Relaxed structures from a DFT study of Ti at the coincidence interface of Mo(110) with TiN(001)

They can include metastable forms and reference structures, such as a clean host or a free molecule. Learned potentials proposed many of the starting structures, and made any amorphous part.

A slab (Mo69N40Ti41), relaxed in r2SCAN with the first 32 atoms held:
150
Lattice="8.1857 0 0 1.819 10.29 0 0 0 33.25" pbc="T T F"
N 4.089 0.005 12.863
N 6.086 2.062 12.922
N 3.911 8.238 12.922
N 8.182 0.005 13.041
Ti 6.168 0.064 13.035
Ti 4.034 2.011 12.991
Ti 6.02 4.098 13.034
Ti 3.977 6.202 13.034
Ti 5.963 8.289 12.991
Ti 3.829 10.236 13.035
N 2.019 2.01 13.082
Ti 8.172 2.113 13.133
N 4.009 4.092 13.115
N 8.086 4.113 13.121
Ti 1.993 4.152 13.093
Ti 8.005 6.148 13.093
N 1.911 6.187 13.121
N 5.988 6.208 13.115
Ti 1.825 8.187 13.133
N 7.979 8.29 13.082
Mo 4.084 3.924 15.32
Mo 5.913 6.376 15.32
Mo 2.296 1.404 15.428
Mo 7.701 8.896 15.428
Mo 7.676 1.217 15.636
Mo 5.024 1.285 15.592
Mo 6.889 3.854 15.612
Mo 3.108 6.446 15.612
Mo 4.973 9.015 15.592
Mo 2.321 9.083 15.636
Mo 1.295 3.851 15.683
Mo 8.702 6.449 15.683
N 2.042 0.005 6.499
N 6.136 0.005 6.499
N 4.043 2.067 6.505
N 8.138 2.067 6.509
N 1.952 4.123 6.532
N 6.045 4.124 6.524
N 3.952 6.176 6.524
N 8.045 6.177 6.532
N 1.859 8.233 6.509
N 5.954 8.233 6.505
Ti 4.089 0.005 6.669
Ti 8.182 0.005 6.69
Ti 1.997 2.068 6.703
Ti 6.091 2.069 6.685
Ti 3.998 4.124 6.713
Ti 8.091 4.125 6.714
Ti 1.906 6.175 6.714
Ti 5.999 6.175 6.712
Ti 3.906 8.23 6.685
Ti 8 8.232 6.703
Ti 2.038 0.005 8.713
N 4.089 0.005 8.677
Ti 6.14 0.005 8.713
N 8.182 0.005 8.716
N 1.997 2.065 8.735
Ti 4.042 2.066 8.722
N 6.092 2.065 8.701
Ti 8.14 2.064 8.722
Ti 1.952 4.121 8.746
Ti 6.044 4.125 8.739
N 8.092 4.122 8.747
N 1.906 6.178 8.746
Ti 3.953 6.175 8.74
Ti 8.045 6.179 8.747
Ti 1.857 8.236 8.722
N 3.905 8.235 8.701
Ti 5.955 8.234 8.722
N 8.001 8.235 8.735
N 3.998 4.122 8.751
N 5.999 6.178 8.751
Ti 4.089 0.005 10.83
Ti 6.102 2.06 10.844
Ti 3.895 8.24 10.843
N 2.038 0.005 10.872
N 6.14 0.005 10.872
Ti 8.182 0.005 10.861
Ti 1.989 2.057 10.878
N 4.042 2.064 10.872
N 8.141 2.062 10.904
N 1.95 4.12 10.931
Ti 3.994 4.117 10.908
N 6.047 4.125 10.903
Ti 8.098 4.113 10.885
Ti 1.9 6.187 10.885
N 3.951 6.176 10.903
Ti 6.003 6.183 10.909
N 8.047 6.18 10.932
N 1.856 8.238 10.904
N 5.956 8.236 10.872
Ti 8.008 8.243 10.879
Mo 4.089 0.004 17.677
Mo 3.175 2.599 17.727
Mo 5.878 2.578 17.714
Mo 5 5.147 17.715
Mo 4.117 7.718 17.709
Mo 6.819 7.701 17.731
Mo 1.369 0.044 17.782
Mo 0.454 2.551 17.792
Mo 2.302 5.14 17.765
Mo 7.694 5.156 17.765
Mo 9.538 7.749 17.787
Mo 8.629 10.254 17.778
Mo 2.29 1.282 19.972
Mo 4.992 1.293 19.978
Mo 7.708 1.284 19.984
Mo 1.357 3.853 19.979
Mo 4.095 3.86 19.971
Mo 6.809 3.858 19.98
Mo 3.182 6.436 19.971
Mo 5.895 6.438 19.971
Mo 8.637 6.438 19.973
Mo 2.289 9.011 19.989
Mo 5.007 9.01 19.985
Mo 7.704 9.016 19.975
Mo 1.353 0.006 22.2
Mo 6.802 0.01 22.228
Mo 0.461 2.578 22.189
Mo 3.192 2.567 22.231
Mo 5.888 2.558 22.208
Mo 4.994 5.147 22.194
Mo 7.721 5.142 22.182
Mo 2.272 5.159 22.184
Mo 4.106 7.735 22.206
Mo 6.821 7.708 22.203
Mo 9.541 7.719 22.192
Mo 4.078 0 22.251
Mo 2.251 1.291 24.447
Mo 7.726 1.294 24.416
Mo 1.329 3.862 24.411
Mo 4.089 3.886 24.448
Mo 6.812 3.859 24.371
Mo 3.166 6.419 24.379
Mo 5.892 6.448 24.423
Mo 8.653 6.434 24.414
Mo 2.308 8.982 24.422
Mo 7.736 8.991 24.435
Mo 5.014 9.004 24.453
Ti 4.998 1.32 24.62
Mo 2.959 2.58 26.547
Mo 8.556 2.588 26.536
Mo 7.636 5.177 26.54
Mo 1.391 7.659 26.521
Mo 6.925 7.713 26.484
Mo 1.156 0.1 26.596
Mo 2.279 5.069 26.571
Mo 8.842 10.133 26.603
Mo 4.569 6.244 26.732
Mo 5.367 3.977 26.758

A slab (Mo69N40Ti41), relaxed in r2SCAN with the first 32 atoms held:
150
Lattice="8.1857 0 0 1.819 10.29 0 0 0 33.25" pbc="T T F"
N 4.089 0.005 12.863
N 6.086 2.062 12.922
N 3.911 8.238 12.922
N 8.182 0.005 13.041
Ti 6.168 0.064 13.035
Ti 4.034 2.011 12.991
Ti 6.02 4.098 13.034
Ti 3.977 6.202 13.034
Ti 5.963 8.289 12.991
Ti 3.829 10.236 13.035
N 2.019 2.01 13.082
Ti 8.172 2.113 13.133
N 4.009 4.092 13.115
N 8.086 4.113 13.121
Ti 1.993 4.152 13.093
Ti 8.005 6.148 13.093
N 1.911 6.187 13.121
N 5.988 6.208 13.115
Ti 1.825 8.187 13.133
N 7.979 8.29 13.082
Mo 4.084 3.924 15.32
Mo 5.913 6.376 15.32
Mo 2.296 1.404 15.428
Mo 7.701 8.896 15.428
Mo 7.676 1.217 15.636
Mo 5.024 1.285 15.592
Mo 6.889 3.854 15.612
Mo 3.108 6.446 15.612
Mo 4.973 9.015 15.592
Mo 2.321 9.083 15.636
Mo 1.295 3.851 15.683
Mo 8.702 6.449 15.683
N 2.042 0.005 6.498
N 6.136 0.005 6.498
N 4.044 2.067 6.505
N 8.138 2.067 6.509
N 1.952 4.123 6.532
N 6.045 4.124 6.524
N 3.952 6.176 6.523
N 8.045 6.177 6.532
N 1.859 8.233 6.509
N 5.954 8.233 6.505
Ti 4.089 0.005 6.669
Ti 8.182 0.005 6.69
Ti 1.997 2.068 6.703
Ti 6.091 2.07 6.685
Ti 3.998 4.125 6.712
Ti 8.091 4.125 6.714
Ti 1.906 6.175 6.714
Ti 5.999 6.175 6.712
Ti 3.906 8.231 6.685
Ti 8 8.232 6.703
Ti 2.038 0.005 8.713
N 4.089 0.005 8.676
Ti 6.14 0.005 8.713
N 8.182 0.005 8.716
N 1.997 2.065 8.735
Ti 4.042 2.066 8.722
N 6.092 2.065 8.701
Ti 8.14 2.064 8.722
Ti 1.952 4.121 8.746
Ti 6.044 4.125 8.739
N 8.092 4.122 8.747
N 1.906 6.178 8.747
Ti 3.953 6.175 8.739
Ti 8.045 6.179 8.746
Ti 1.857 8.236 8.722
N 3.905 8.235 8.701
Ti 5.955 8.234 8.722
N 8.001 8.235 8.735
N 3.998 4.122 8.752
N 6 6.178 8.751
Ti 4.089 0.005 10.83
Ti 6.102 2.06 10.843
Ti 3.895 8.24 10.843
N 2.038 0.005 10.871
N 6.14 0.005 10.871
Ti 8.182 0.005 10.861
Ti 1.989 2.057 10.879
N 4.042 2.064 10.872
N 8.141 2.062 10.904
N 1.951 4.12 10.932
Ti 3.995 4.117 10.909
N 6.047 4.124 10.903
Ti 8.098 4.114 10.885
Ti 1.899 6.186 10.885
N 3.951 6.176 10.903
Ti 6.003 6.183 10.908
N 8.047 6.18 10.931
N 1.856 8.238 10.904
N 5.956 8.236 10.872
Ti 8.008 8.243 10.879
Mo 4.085 0.009 17.676
Mo 3.175 2.609 17.729
Mo 5.879 2.584 17.709
Mo 4.999 5.155 17.71
Mo 4.115 7.722 17.713
Mo 6.82 7.701 17.726
Mo 1.364 0.05 17.776
Mo 0.458 2.554 17.787
Mo 2.3 5.147 17.771
Mo 7.695 5.158 17.767
Mo 9.537 7.752 17.789
Mo 8.629 10.259 17.778
Mo 2.286 1.291 19.98
Mo 4.991 1.299 19.979
Mo 7.704 1.3 19.986
Mo 1.351 3.871 19.988
Mo 4.099 3.859 19.97
Mo 6.813 3.87 19.974
Mo 3.183 6.438 19.966
Mo 5.9 6.442 19.971
Mo 8.639 6.45 19.98
Mo 2.287 9.011 19.983
Mo 4.998 9.012 19.968
Mo 7.702 9.023 19.969
Mo 1.365 0.022 22.195
Mo 4.098 0.026 22.229
Mo 6.826 0.006 22.199
Mo 3.167 2.594 22.203
Mo 5.886 2.575 22.233
Mo 8.632 2.581 22.209
Mo 7.706 5.141 22.206
Mo 2.273 5.156 22.19
Mo 4.995 5.151 22.201
Mo 4.104 7.746 22.205
Mo 6.818 7.732 22.198
Mo 9.534 7.727 22.184
Mo 2.284 1.285 24.439
Mo 4.995 1.301 24.422
Mo 7.706 1.312 24.439
Mo 1.339 3.879 24.41
Mo 4.096 3.875 24.447
Mo 3.183 6.44 24.422
Mo 5.906 6.444 24.435
Mo 8.631 6.447 24.42
Ti 2.272 9.021 24.39
Mo 7.694 9.029 24.445
Mo 6.805 3.86 24.456
Mo 5.022 9.027 24.452
Mo 4.996 5.191 26.521
Mo 7.729 5.226 26.517
Mo 4.053 7.67 26.489
Mo 6.839 7.681 26.536
Mo 1.263 0.054 26.568
Mo 0.562 2.556 26.582
Mo 2.963 2.741 26.59
Mo 2.278 5.126 26.568
Mo 9.504 7.765 26.568
Mo 8.85 10.168 26.561
